Relaxed structures from a DFT study of an adatom of Ga on free-standing monolayer GaSe

They can include metastable forms and reference structures, such as a clean host or a free molecule. Learned potentials proposed many of the starting structures, and made any amorphous part.

A slab (Ga73Se72, charge -2, net moment 1 μB), relaxed in r2SCAN+rVV10:
145
Lattice="22.5035 0 0 -11.2517 19.4886 0 0 0 21" pbc="T T F"
Se 5.56 18.378 6.947
Se 18.755 2.239 7.001
Se 11.227 2.168 7.096
Se 14.992 2.174 7.073
Se -1.872 5.408 7.132
Se 9.349 5.41 7.112
Se 13.11 5.425 7.077
Se 16.867 5.452 7.071
Se 0.006 8.647 7.132
Se 3.733 8.627 7.139
Se -3.741 8.676 7.097
Se 7.483 8.651 7.114
Se 11.238 8.671 7.088
Se 14.999 8.684 7.069
Se -5.612 11.923 7.098
Se -1.861 11.912 7.112
Se 1.879 11.9 7.116
Se 5.62 11.892 7.112
Se 9.366 11.92 7.09
Se 13.143 11.924 7.075
Se -7.474 15.172 7.103
Se -3.741 15.167 7.131
Se 0.002 15.158 7.103
Se 3.747 15.152 7.099
Se 7.48 15.15 7.057
Se 11.279 15.177 7.086
Se -5.643 18.404 7.141
Se -1.884 18.41 7.126
Se 1.861 18.413 7.096
Se 9.314 18.357 7.139
Se 3.707 2.137 7.187
Se 7.465 2.158 7.154
Se 1.844 5.35 7.183
Se 5.595 5.389 7.153
Se -0.057 2.046 7.305
Se -9.455 18.433 7.341
Ga 18.637 0.038 8.184
Ga 13.123 3.251 8.232
Ga 16.897 3.259 8.206
Ga 11.238 6.505 8.245
Ga 14.993 6.518 8.227
Ga -5.627 9.754 8.242
Ga 9.364 9.766 8.249
Ga 13.124 9.769 8.231
Ga 11.256 13.033 8.227
Ga 5.653 16.27 8.216
Ga 3.792 19.472 8.214
Ga 11.257 0.003 8.265
Ga 5.576 3.223 8.325
Ga 9.359 3.243 8.274
Ga 20.577 3.231 8.33
Ga -3.753 6.501 8.254
Ga -0.017 6.48 8.31
Ga 3.712 6.462 8.314
Ga 7.476 6.491 8.281
Ga -1.869 9.744 8.271
Ga 1.873 9.741 8.287
Ga 5.61 9.739 8.278
Ga -7.497 13.012 8.253
Ga -3.74 12.995 8.268
Ga 0.013 12.998 8.27
Ga 3.76 12.999 8.265
Ga 7.496 13.036 8.251
Ga -5.628 16.243 8.299
Ga -1.861 16.242 8.278
Ga 1.886 16.245 8.253
Ga 13.128 16.195 8.311
Ga -3.768 19.471 8.3
Ga 1.811 3.174 8.376
Ga 9.358 16.211 8.414
Ga -7.505 19.468 8.382
Ga 11.055 19.347 8.615
Ga 18.961 0.136 10.586
Ga 16.874 3.294 10.639
Ga 11.312 0.005 10.694
Ga 9.369 3.245 10.704
Ga 13.128 3.25 10.66
Ga -3.767 6.527 10.686
Ga -0.014 6.494 10.742
Ga 3.71 6.466 10.746
Ga 7.481 6.495 10.712
Ga 11.242 6.505 10.676
Ga 14.986 6.532 10.656
Ga -5.63 9.76 10.673
Ga -1.867 9.752 10.703
Ga 1.883 9.758 10.718
Ga 5.619 9.754 10.709
Ga 9.368 9.767 10.68
Ga 13.124 9.769 10.661
Ga -7.49 13.008 10.689
Ga -3.731 12.993 10.698
Ga 0.028 13.006 10.702
Ga 3.786 13.022 10.695
Ga 11.257 13.022 10.654
Ga 7.535 13.069 10.681
Ga -9.346 16.22 10.731
Ga -5.608 16.236 10.737
Ga -1.837 16.243 10.708
Ga 1.919 16.258 10.682
Ga 5.72 16.304 10.662
Ga -3.718 19.468 10.733
Ga 3.897 19.482 10.651
Ga 1.772 3.138 10.803
Ga 5.576 3.224 10.759
Ga 20.567 3.294 10.772
Ga -7.433 19.44 10.808
Ga 9.429 16.556 10.933
Ga 10.159 19.413 10.938
Se -9.386 18.416 11.721
Se 11.262 2.176 11.845
Se 15.007 2.178 11.788
Se 13.123 5.423 11.817
Se 16.837 5.465 11.816
Se -3.763 8.694 11.845
Se 11.251 8.673 11.824
Se 14.99 8.685 11.826
Se -5.613 11.91 11.841
Se 5.65 11.925 11.842
Se 9.387 11.921 11.827
Se 13.134 11.91 11.822
Se 3.806 15.202 11.816
Se 1.964 18.429 11.818
Se 5.805 18.467 11.797
Se -0.142 2.145 11.936
Se 3.731 2.14 11.949
Se 7.504 2.16 11.875
Se 18.651 2.265 11.878
Se 1.84 5.38 11.903
Se 5.617 5.411 11.889
Se 9.375 5.419 11.851
Se -1.919 5.49 11.895
Se 0.005 8.683 11.875
Se 3.746 8.658 11.875
Se 7.503 8.667 11.855
Se -1.852 11.919 11.856
Se 1.903 11.933 11.86
Se -7.454 15.128 11.897
Se -3.707 15.149 11.863
Se 11.293 15.108 11.878
Se 0.044 15.17 11.858
Se 7.518 15.185 11.875
Se -5.531 18.374 11.943
Se -1.807 18.409 11.865
Se 9.92 18.126 13.011
Ga 12.123 17.348 14.053

A slab (Ga73Se72, charge +1), relaxed in HSE06:
145
Lattice="22.6561 0 0 -11.328 19.6207 0 0 0 21" pbc="T T F"
Se 0.01 2.186 7.126
Se 18.868 2.185 7.124
Se -1.889 5.473 7.125
Se -9.421 18.519 7.125
Se 5.642 18.518 7.125
Se 9.439 18.518 7.124
Se 3.783 2.181 7.156
Se 7.554 2.181 7.16
Se 11.325 2.181 7.16
Se 15.095 2.182 7.159
Se 1.893 5.456 7.156
Se 5.667 5.452 7.16
Se 9.439 5.451 7.161
Se 13.212 5.452 7.161
Se 16.985 5.455 7.158
Se -3.78 8.726 7.156
Se 0.001 8.726 7.156
Se 3.777 8.721 7.16
Se 7.552 8.719 7.161
Se 11.326 8.719 7.161
Se 15.101 8.721 7.16
Se -5.665 11.99 7.159
Se -1.889 11.992 7.158
Se 1.887 11.99 7.159
Se 5.663 11.988 7.16
Se 9.439 11.986 7.161
Se 13.215 11.987 7.16
Se -7.549 15.255 7.156
Se -3.776 15.259 7.158
Se -0.002 15.259 7.158
Se 3.771 15.255 7.156
Se 7.549 15.252 7.159
Se 11.329 15.252 7.158
Se -5.659 18.529 7.156
Se -1.889 18.53 7.159
Se 1.88 18.529 7.156
Ga -1.889 3.288 8.233
Ga -11.314 19.611 8.233
Ga 7.535 19.611 8.233
Ga 7.556 0.001 8.313
Ga 11.322 0.001 8.313
Ga 1.895 3.274 8.284
Ga 5.674 3.275 8.313
Ga 9.439 3.273 8.315
Ga 13.204 3.276 8.314
Ga 16.985 3.273 8.285
Ga -3.778 6.549 8.298
Ga 0.001 6.549 8.298
Ga 3.785 6.547 8.313
Ga 7.555 6.542 8.316
Ga 11.323 6.542 8.316
Ga 15.092 6.546 8.314
Ga -1.889 9.815 8.31
Ga 1.891 9.813 8.313
Ga 5.666 9.808 8.315
Ga 9.439 9.805 8.316
Ga 13.212 9.808 8.315
Ga 16.987 9.813 8.313
Ga -3.777 13.08 8.313
Ga -0.001 13.08 8.313
Ga 3.774 13.075 8.313
Ga 7.55 13.067 8.314
Ga 11.328 13.067 8.314
Ga 15.104 13.075 8.313
Ga -9.434 16.344 8.298
Ga -5.661 16.347 8.31
Ga -1.889 16.35 8.313
Ga 1.883 16.348 8.31
Ga 5.655 16.344 8.298
Ga 9.439 16.343 8.286
Ga -7.544 19.617 8.298
Ga 3.766 19.617 8.298
Ga -1.889 3.321 10.681
Ga 1.965 3.314 10.747
Ga 16.915 3.314 10.749
Ga 9.439 16.262 10.749
Ga -11.284 19.595 10.681
Ga 7.506 19.594 10.681
Ga 3.789 0 10.755
Ga 7.556 0.001 10.769
Ga 11.322 0.001 10.769
Ga 15.088 -0.001 10.756
Ga 5.683 3.278 10.77
Ga 9.439 3.274 10.772
Ga 13.195 3.278 10.771
Ga 7.556 6.543 10.773
Ga 11.322 6.543 10.774
Ga -3.784 6.552 10.755
Ga 0.006 6.552 10.755
Ga 3.792 6.553 10.77
Ga 15.085 6.553 10.771
Ga -1.889 9.815 10.766
Ga 1.891 9.813 10.769
Ga 5.667 9.808 10.772
Ga 9.439 9.804 10.774
Ga 13.211 9.808 10.773
Ga 16.987 9.813 10.77
Ga -3.777 13.08 10.77
Ga -0.001 13.08 10.769
Ga 3.774 13.075 10.769
Ga 7.548 13.058 10.771
Ga 11.33 13.058 10.771
Ga 15.104 13.075 10.77
Ga -9.433 16.338 10.756
Ga -5.661 16.348 10.766
Ga -1.889 16.35 10.769
Ga 1.883 16.348 10.766
Ga 5.655 16.337 10.756
Se -0.013 2.172 11.839
Se 18.893 2.171 11.841
Se 9.439 18.546 11.841
Se 3.784 2.177 11.924
Se 7.554 2.179 11.929
Se 11.324 2.179 11.93
Se 15.094 2.177 11.924
Se -1.889 5.443 11.905
Se 9.439 5.45 11.93
Se 1.89 5.458 11.924
Se 5.666 5.452 11.929
Se 13.212 5.452 11.93
Se 16.989 5.459 11.924
Se -3.776 8.717 11.921
Se -0.001 8.717 11.92
Se 3.776 8.723 11.929
Se 7.551 8.719 11.93
Se 11.327 8.72 11.931
Se 15.102 8.723 11.93
Se -5.664 11.99 11.926
Se -1.889 11.989 11.925
Se 1.886 11.99 11.926
Se 5.661 11.987 11.93
Se 9.439 11.986 11.931
Se 13.217 11.988 11.93
Se -7.555 15.262 11.921
Se -3.778 15.261 11.925
Se 0 15.261 11.925
Se 3.777 15.261 11.921
Se 7.545 15.254 11.924
Se 11.334 15.254 11.924
Se -9.447 18.534 11.905
Se -5.668 18.531 11.92
Se -1.889 18.53 11.926
Se 1.889 18.531 11.921
Se 5.669 18.533 11.905
Ga 20.767 1.09 13.876

A slab (Ga73Se72, net moment 1 μB), relaxed in HSE06:
145
Lattice="22.6561 0 0 -11.328 19.6207 0 0 0 21" pbc="T T F"
Se 18.887 2.241 7.04
Se 5.612 18.489 7.032
Se 3.768 2.179 7.149
Se 7.543 2.179 7.141
Se 11.32 2.179 7.121
Se 15.103 2.178 7.107
Se 1.883 5.445 7.147
Se 5.657 5.447 7.145
Se -1.887 5.461 7.133
Se 9.432 5.45 7.134
Se 13.209 5.452 7.12
Se 16.982 5.467 7.117
Se -3.78 8.728 7.13
Se -0.001 8.722 7.138
Se 3.772 8.718 7.147
Se 7.547 8.719 7.145
Se 11.321 8.721 7.139
Se 15.095 8.73 7.127
Se -5.671 11.993 7.138
Se -1.893 11.99 7.136
Se 1.883 11.986 7.139
Se 5.663 11.99 7.145
Se 9.433 11.988 7.145
Se 13.206 11.998 7.141
Se 3.766 15.248 7.131
Se -7.553 15.258 7.126
Se -3.784 15.261 7.139
Se -0.01 15.256 7.13
Se -5.681 18.53 7.145
Se -1.903 18.528 7.129
Se 1.868 18.527 7.118
Se 9.378 18.56 7.113
Se -0.008 2.173 7.159
Se 7.554 15.262 7.16
Se 11.295 15.277 7.178
Se -9.479 18.545 7.179
Ga 18.757 0.065 8.246
Ga 17.005 3.265 8.248
Ga 3.788 19.607 8.247
Ga 3.76 0.001 8.296
Ga 11.321 -0.002 8.277
Ga 1.878 3.267 8.302
Ga 5.66 3.269 8.298
Ga 9.441 3.268 8.283
Ga 13.219 3.264 8.265
Ga 20.742 3.274 8.276
Ga -0.007 6.544 8.293
Ga 3.769 6.537 8.299
Ga 7.548 6.537 8.293
Ga 11.327 6.534 8.283
Ga 15.098 6.543 8.275
Ga 18.871 6.543 8.277
Ga -1.892 9.81 8.288
Ga 1.882 9.811 8.295
Ga 5.659 9.811 8.298
Ga 9.436 9.806 8.296
Ga 13.212 9.81 8.287
Ga 16.986 9.808 8.284
Ga -3.779 13.079 8.289
Ga -0.004 13.08 8.288
Ga 3.768 13.079 8.293
Ga 7.547 13.081 8.3
Ga 11.316 13.081 8.292
Ga 15.099 13.081 8.288
Ga -5.67 16.349 8.29
Ga 13.216 16.347 8.268
Ga -1.891 16.351 8.285
Ga 1.88 16.352 8.277
Ga 5.646 16.367 8.271
Ga 9.402 16.421 8.308
Ga -3.782 19.619 8.289
Ga 11.238 19.615 8.307
Ga 7.571 -0.001 10.746
Ga 17.01 3.246 10.706
Ga 9.447 3.267 10.74
Ga 13.223 3.262 10.721
Ga 20.735 3.266 10.737
Ga -0.008 6.54 10.749
Ga 7.552 6.536 10.75
Ga 11.331 6.529 10.739
Ga 15.106 6.533 10.73
Ga 18.87 6.537 10.733
Ga -1.891 9.807 10.745
Ga 13.222 9.79 10.743
Ga 16.99 9.801 10.741
Ga 11.338 13 10.749
Ga -7.545 13.067 10.746
Ga -3.772 13.076 10.745
Ga 0 13.082 10.745
Ga 3.773 13.085 10.748
Ga -9.398 16.32 10.714
Ga -5.652 16.345 10.747
Ga -1.882 16.352 10.742
Ga 1.887 16.357 10.733
Ga 5.655 16.38 10.732
Ga 0.01 19.618 10.732
Ga 3.817 19.613 10.704
Ga 7.61 19.606 10.713
Ga 3.842 0.024 10.753
Ga 1.88 3.266 10.757
Ga 5.669 3.274 10.755
Ga 3.77 6.538 10.755
Ga 1.883 9.812 10.751
Ga 5.66 9.811 10.754
Ga 9.437 9.797 10.753
Ga 7.551 13.079 10.754
Ga 9.419 16.397 10.769
Ga 11.267 19.615 10.768
Se -0.019 2.181 11.898
Se 3.778 2.184 11.918
Se 7.558 2.178 11.899
Se 11.336 2.179 11.885
Se 15.113 2.172 11.859
Se 18.868 2.18 11.895
Se 1.881 5.447 11.907
Se 9.442 5.445 11.897
Se 13.219 5.44 11.884
Se 16.985 5.439 11.872
Se -1.898 5.45 11.89
Se 5.663 5.451 11.907
Se -3.78 8.716 11.894
Se -0.005 8.721 11.903
Se 3.772 8.72 11.905
Se 7.548 8.715 11.906
Se 11.33 8.709 11.897
Se 15.106 8.709 11.896
Se -5.661 11.983 11.897
Se -1.888 11.988 11.898
Se 1.886 11.993 11.902
Se 5.662 11.992 11.906
Se 9.436 11.978 11.917
Se 13.233 11.966 11.912
Se -7.541 15.25 11.911
Se 11.341 15.237 11.855
Se -3.77 15.257 11.898
Se 0.002 15.263 11.894
Se 3.775 15.269 11.887
Se 7.542 15.268 11.893
Se -9.422 18.522 11.854
Se -5.638 18.523 11.913
Se -1.877 18.53 11.897
Se 1.901 18.538 11.87
Se 5.678 18.542 11.887
Se 9.591 18.438 12.129
Ga 11.57 17.299 13.968

A slab (Ga73Se72, net moment 1 μB), relaxed in HSE06:
145
Lattice="22.6561 0 0 -11.328 19.6207 0 0 0 21" pbc="T T F"
Se 15.068 2.136 7.034
Se 17.013 5.504 7.034
Se 3.775 2.175 7.137
Se 7.551 2.173 7.122
Se 11.321 2.171 7.112
Se 18.836 2.206 7.109
Se 1.896 5.447 7.142
Se 5.67 5.445 7.134
Se 9.446 5.445 7.115
Se 13.228 5.443 7.101
Se -3.76 8.726 7.126
Se 0.01 8.711 7.141
Se 3.785 8.714 7.14
Se 7.559 8.716 7.128
Se 11.336 8.718 7.115
Se 15.109 8.731 7.113
Se -5.653 11.993 7.124
Se -1.875 11.987 7.133
Se 1.899 11.984 7.142
Se 5.674 11.986 7.14
Se 9.448 11.988 7.134
Se 13.222 11.995 7.122
Se -7.545 15.258 7.133
Se -3.767 15.256 7.131
Se 0.01 15.251 7.133
Se 3.789 15.257 7.141
Se 7.559 15.256 7.141
Se 11.332 15.265 7.137
Se -9.427 18.524 7.122
Se -5.658 18.526 7.133
Se -1.884 18.521 7.124
Se 1.891 18.515 7.126
Se -0.021 2.19 7.175
Se -1.88 5.439 7.156
Se 5.678 18.53 7.156
Se 9.421 18.545 7.175
Ga 13.239 3.253 8.243
Ga 16.888 3.331 8.244
Ga 15.131 6.529 8.243
Ga 15.099 0.012 8.269
Ga 18.854 0.067 8.302
Ga 1.891 3.27 8.29
Ga 5.673 3.264 8.283
Ga 9.446 3.264 8.27
Ga 20.698 3.259 8.303
Ga 0.007 6.533 8.297
Ga 3.788 6.535 8.292
Ga 7.567 6.534 8.278
Ga 11.345 6.531 8.26
Ga 18.867 6.539 8.269
Ga -5.657 9.808 8.272
Ga -1.88 9.809 8.288
Ga 1.896 9.803 8.293
Ga 5.676 9.804 8.288
Ga 9.453 9.801 8.277
Ga 13.225 9.809 8.27
Ga -7.543 13.074 8.279
Ga -3.766 13.075 8.283
Ga 0.008 13.076 8.29
Ga 3.786 13.077 8.293
Ga 7.562 13.073 8.291
Ga 11.338 13.076 8.282
Ga -9.431 16.347 8.284
Ga -5.653 16.345 8.283
Ga -1.878 16.346 8.283
Ga 1.894 16.345 8.288
Ga 5.673 16.349 8.296
Ga 9.442 16.349 8.288
Ga -11.313 19.612 8.264
Ga -7.544 19.615 8.284
Ga -3.765 19.617 8.279
Ga 0.006 19.617 8.271
Ga 11.339 0.001 10.728
Ga 15.106 0.023 10.729
Ga 17.055 3.234 10.712
Ga 1.973 3.29 10.747
Ga 5.697 3.264 10.739
Ga 9.461 3.263 10.726
Ga 13.262 3.259 10.7
Ga 3.797 6.539 10.749
Ga 7.574 6.533 10.734
Ga 11.349 6.528 10.716
Ga 15.137 6.506 10.7
Ga 18.862 6.528 10.73
Ga -5.659 9.8 10.728
Ga -1.881 9.802 10.743
Ga 1.897 9.803 10.749
Ga 5.679 9.802 10.744
Ga 9.457 9.795 10.734
Ga 13.233 9.796 10.726
Ga -7.538 13.066 10.736
Ga -3.765 13.071 10.739
Ga 0.009 13.076 10.746
Ga 3.787 13.076 10.749
Ga 7.564 13.063 10.748
Ga 11.35 13.055 10.739
Ga -9.417 16.334 10.742
Ga -5.646 16.341 10.739
Ga -1.874 16.346 10.739
Ga 1.898 16.349 10.743
Ga 5.677 16.347 10.75
Ga 9.465 16.269 10.746
Ga -11.27 19.587 10.71
Ga -7.526 19.611 10.742
Ga -3.756 19.617 10.736
Ga 18.871 0.043 10.763
Ga 20.726 3.256 10.763
Ga 0.01 6.531 10.751
Se 0.035 2.168 11.85
Se 3.818 2.167 11.908
Se 7.576 2.174 11.891
Se 11.35 2.182 11.866
Se 15.119 2.185 11.884
Se -1.89 5.444 11.89
Se 5.686 5.444 11.893
Se 9.462 5.444 11.879
Se 13.238 5.438 11.854
Se 16.996 5.436 11.884
Se 1.907 5.45 11.913
Se -3.772 8.711 11.884
Se 0.009 8.711 11.901
Se 3.79 8.716 11.902
Se 7.569 8.711 11.891
Se 11.345 8.705 11.879
Se 15.114 8.701 11.866
Se -5.653 11.979 11.889
Se -1.879 11.983 11.897
Se 1.898 11.985 11.9
Se 5.675 11.981 11.902
Se 9.457 11.975 11.893
Se 13.234 11.973 11.891
Se -7.534 15.248 11.892
Se 7.562 15.245 11.912
Se 11.36 15.232 11.906
Se -3.761 15.252 11.892
Se 0.011 15.256 11.897
Se 3.789 15.258 11.901
Se -9.414 18.516 11.907
Se -5.644 18.522 11.892
Se -1.872 18.527 11.889
Se 1.898 18.532 11.884
Se 5.668 18.536 11.889
Se 9.468 18.506 11.851
Se 19.046 2.084 12.121
Ga 21.024 0.951 13.966

A slab (Ga73Se72, charge -1), relaxed in HSE06:
145
Lattice="22.6561 0 0 -11.328 19.6207 0 0 0 21" pbc="T T F"
Se 3.892 2.103 6.932
Se 1.88 5.589 6.932
Se 7.602 2.174 7.121
Se 5.67 5.454 7.098
Se 9.462 5.455 7.132
Se 7.567 8.737 7.132
Se 3.795 8.767 7.121
Se 0.106 2.242 7.167
Se 11.362 2.179 7.15
Se 15.139 2.181 7.184
Se 17.014 5.449 7.201
Se 13.239 5.453 7.179
Se -3.766 8.703 7.202
Se -0.011 8.744 7.157
Se 11.345 8.731 7.166
Se 15.117 8.721 7.193
Se -5.663 11.992 7.199
Se -1.892 11.995 7.178
Se 1.891 12.012 7.153
Se 5.68 12.02 7.151
Se 9.454 12.009 7.179
Se 13.223 12.002 7.194
Se -7.562 15.279 7.202
Se -3.774 15.255 7.178
Se 0.005 15.263 7.17
Se 3.789 15.274 7.177
Se 7.57 15.29 7.185
Se 11.338 15.281 7.202
Se -5.648 18.509 7.157
Se -1.868 18.522 7.153
Se 1.906 18.534 7.177
Se 5.675 18.537 7.172
Se 18.961 2.21 7.312
Se -1.866 5.397 7.284
Se -9.475 18.577 7.284
Se 9.506 18.586 7.312
Ga 5.641 3.237 8.214
Ga 3.736 6.537 8.215
Ga 7.563 0.004 8.29
Ga 11.335 0.004 8.311
Ga 15.121 0.002 8.335
Ga 3.815 0.065 8.293
Ga 9.458 3.27 8.288
Ga 13.235 3.266 8.32
Ga 2.172 3.434 8.264
Ga 0.075 6.541 8.293
Ga 7.545 6.536 8.262
Ga 11.331 6.541 8.307
Ga 15.124 6.537 8.343
Ga -5.648 9.805 8.348
Ga -1.876 9.814 8.336
Ga 1.897 9.817 8.29
Ga 5.673 9.825 8.288
Ga 9.442 9.813 8.307
Ga 13.225 9.816 8.334
Ga -7.548 13.098 8.348
Ga -3.768 13.085 8.339
Ga 0.004 13.082 8.32
Ga 3.783 13.084 8.311
Ga 7.557 13.099 8.321
Ga 11.335 13.1 8.344
Ga -5.655 16.36 8.336
Ga -1.885 16.354 8.32
Ga 1.892 16.353 8.323
Ga 5.675 16.364 8.335
Ga 18.877 -0.001 8.355
Ga 17.015 3.276 8.363
Ga -3.751 6.523 8.373
Ga -9.442 16.381 8.373
Ga 9.456 16.368 8.364
Ga 0.05 0.192 8.469
Ga -1.697 3.218 8.469
Ga 7.551 0.016 10.747
Ga 1.591 3.094 10.687
Ga 5.571 3.245 10.677
Ga 9.42 3.269 10.741
Ga 3.707 6.47 10.677
Ga 7.531 6.528 10.715
Ga 1.901 9.801 10.747
Ga 5.652 9.793 10.741
Ga 11.316 0.004 10.767
Ga 3.797 0.079 10.76
Ga 13.19 3.265 10.776
Ga 16.91 3.282 10.812
Ga -3.75 6.51 10.822
Ga 0.078 6.517 10.759
Ga 11.316 6.539 10.763
Ga 15.11 6.54 10.801
Ga -5.648 9.804 10.804
Ga -1.871 9.801 10.79
Ga 9.432 9.801 10.763
Ga 13.218 9.812 10.789
Ga -7.549 13.098 10.804
Ga -3.768 13.085 10.794
Ga 0.003 13.074 10.777
Ga 3.774 13.068 10.767
Ga 7.535 13.06 10.777
Ga 11.331 13.086 10.801
Ga 1.879 16.345 10.778
Ga 5.651 16.342 10.795
Ga 9.409 16.275 10.813
Ga -9.453 16.389 10.822
Ga -5.663 16.37 10.79
Ga -1.891 16.356 10.777
Ga 3.762 19.614 10.795
Ga 7.498 19.589 10.791
Ga 0.051 0.247 10.954
Ga -1.655 3.191 10.955
Se 5.638 5.435 11.818
Se 3.74 2.221 11.887
Se 7.524 2.201 11.859
Se 11.302 2.183 11.918
Se 18.817 2.18 11.893
Se 1.904 5.395 11.885
Se 13.202 5.45 11.925
Se -1.829 5.458 11.944
Se 9.421 5.452 11.891
Se 0.024 8.718 11.911
Se 3.78 8.685 11.86
Se 7.544 8.703 11.892
Se 11.322 8.717 11.922
Se 15.104 8.723 11.948
Se -5.658 11.994 11.947
Se -1.88 11.99 11.94
Se 1.892 11.981 11.917
Se 5.654 11.966 11.918
Se 9.433 11.979 11.925
Se 13.219 11.99 11.948
Se 3.762 15.246 11.929
Se -3.773 15.267 11.94
Se -0.005 15.257 11.929
Se -1.894 18.539 11.917
Se 1.868 18.526 11.929
Se 9.409 18.478 11.892
Se -9.404 18.58 11.944
Se -5.653 18.553 11.911
Se 15.048 2.169 11.962
Se 16.985 5.451 11.977
Se -3.76 8.712 11.955
Se 7.515 15.218 11.962
Se -7.551 15.279 11.955
Se 11.326 15.255 11.977
Se 5.626 18.509 11.974
Se -0.494 1.897 12.687
Ga 20.133 0.722 14.068

A slab (Ga73Se72, charge +1), relaxed in rev-vdW-DF2:
145
Lattice="22.7553 0 0 -11.3777 19.7067 0 0 0 21" pbc="T T F"
Se 0.001 2.225 7.084
Se 3.806 2.197 7.122
Se 7.591 2.191 7.142
Se 11.378 2.19 7.143
Se 15.164 2.192 7.141
Se 18.951 2.197 7.119
Se -1.9 5.486 7.135
Se 1.902 5.486 7.136
Se 5.693 5.479 7.142
Se 9.483 5.476 7.142
Se 13.272 5.475 7.142
Se 17.062 5.479 7.141
Se -3.794 8.762 7.144
Se 0 8.763 7.142
Se 3.794 8.761 7.144
Se 7.585 8.759 7.143
Se 11.378 8.757 7.142
Se 15.17 8.759 7.143
Se -5.687 12.041 7.144
Se -1.896 12.044 7.145
Se 1.896 12.043 7.145
Se 5.687 12.041 7.144
Se 9.479 12.038 7.142
Se 13.275 12.038 7.142
Se -7.578 15.318 7.137
Se -3.789 15.326 7.143
Se 0 15.327 7.145
Se 3.789 15.325 7.142
Se 7.577 15.318 7.135
Se 11.377 15.313 7.121
Se -9.45 18.595 7.084
Se -5.677 18.611 7.137
Se -1.894 18.612 7.144
Se 1.893 18.612 7.143
Se 5.677 18.61 7.134
Se 9.451 18.594 7.084
Ga 0 0 8.145
Ga 3.804 0.005 8.282
Ga 7.596 0.004 8.322
Ga 11.378 0.003 8.325
Ga 15.159 0.004 8.32
Ga 18.951 0.006 8.279
Ga 1.907 3.292 8.28
Ga 5.703 3.293 8.316
Ga 9.487 3.29 8.324
Ga 13.268 3.289 8.324
Ga 17.053 3.293 8.314
Ga 20.849 3.292 8.279
Ga 0 6.578 8.315
Ga 3.802 6.577 8.322
Ga 7.592 6.572 8.324
Ga 11.378 6.569 8.324
Ga 15.163 6.572 8.324
Ga 18.954 6.577 8.321
Ga 9.482 9.846 8.324
Ga 13.273 9.846 8.324
Ga -1.897 9.856 8.325
Ga 1.897 9.856 8.325
Ga 5.691 9.853 8.325
Ga 17.064 9.852 8.326
Ga -3.791 13.136 8.325
Ga 0 13.138 8.326
Ga 3.791 13.136 8.325
Ga 7.583 13.127 8.321
Ga 11.377 13.122 8.316
Ga 15.172 13.126 8.322
Ga -5.681 16.419 8.316
Ga -1.894 16.423 8.325
Ga 1.894 16.422 8.324
Ga 5.682 16.418 8.314
Ga 9.48 16.41 8.281
Ga 13.275 16.41 8.28
Ga -11.378 19.704 10.581
Ga 3.847 0.04 10.744
Ga 18.907 0.039 10.741
Ga 1.959 3.314 10.742
Ga 20.797 3.314 10.741
Ga 9.488 16.355 10.743
Ga 13.268 16.354 10.742
Ga 7.598 0.006 10.781
Ga 11.378 0.003 10.784
Ga 15.157 0.006 10.779
Ga 5.719 3.302 10.776
Ga 9.49 3.29 10.782
Ga 13.266 3.29 10.782
Ga 17.036 3.302 10.775
Ga 0 6.575 10.772
Ga 3.804 6.578 10.781
Ga 7.594 6.574 10.782
Ga 11.377 6.569 10.783
Ga 15.161 6.574 10.782
Ga 18.951 6.578 10.78
Ga 9.482 9.844 10.783
Ga 13.273 9.844 10.782
Ga -1.897 9.855 10.783
Ga 1.897 9.855 10.783
Ga 5.692 9.852 10.784
Ga 17.064 9.852 10.784
Ga -3.791 13.137 10.783
Ga 0 13.138 10.784
Ga 3.792 13.137 10.783
Ga 7.584 13.124 10.78
Ga 11.378 13.103 10.776
Ga 15.172 13.124 10.781
Ga -5.684 16.419 10.773
Ga -1.895 16.423 10.784
Ga 1.895 16.423 10.783
Ga 5.684 16.42 10.771
Se 0 2.159 11.851
Se -9.508 18.627 11.854
Se 9.507 18.628 11.854
Se 3.805 2.198 11.957
Se 7.591 2.192 11.965
Se 11.378 2.191 11.967
Se 15.164 2.192 11.964
Se 18.949 2.197 11.953
Se -1.897 5.467 11.953
Se 1.895 5.467 11.954
Se 5.693 5.478 11.965
Se 9.483 5.475 11.966
Se 13.272 5.475 11.966
Se 17.061 5.478 11.964
Se -3.792 8.758 11.966
Se 0 8.753 11.962
Se 3.793 8.759 11.966
Se 7.586 8.758 11.967
Se 11.377 8.757 11.966
Se 15.169 8.759 11.967
Se -5.689 12.043 11.967
Se -1.896 12.043 11.966
Se 1.897 12.043 11.965
Se 5.689 12.044 11.966
Se 9.481 12.038 11.964
Se 13.275 12.037 11.964
Se -7.591 15.331 11.954
Se -3.797 15.33 11.963
Se 0 15.328 11.965
Se 3.798 15.331 11.962
Se 7.591 15.332 11.953
Se 11.378 15.313 11.956
Se -5.695 18.615 11.954
Se -1.896 18.612 11.967
Se 1.897 18.612 11.966
Se 5.695 18.616 11.953
Ga -0.002 0.012 13.916
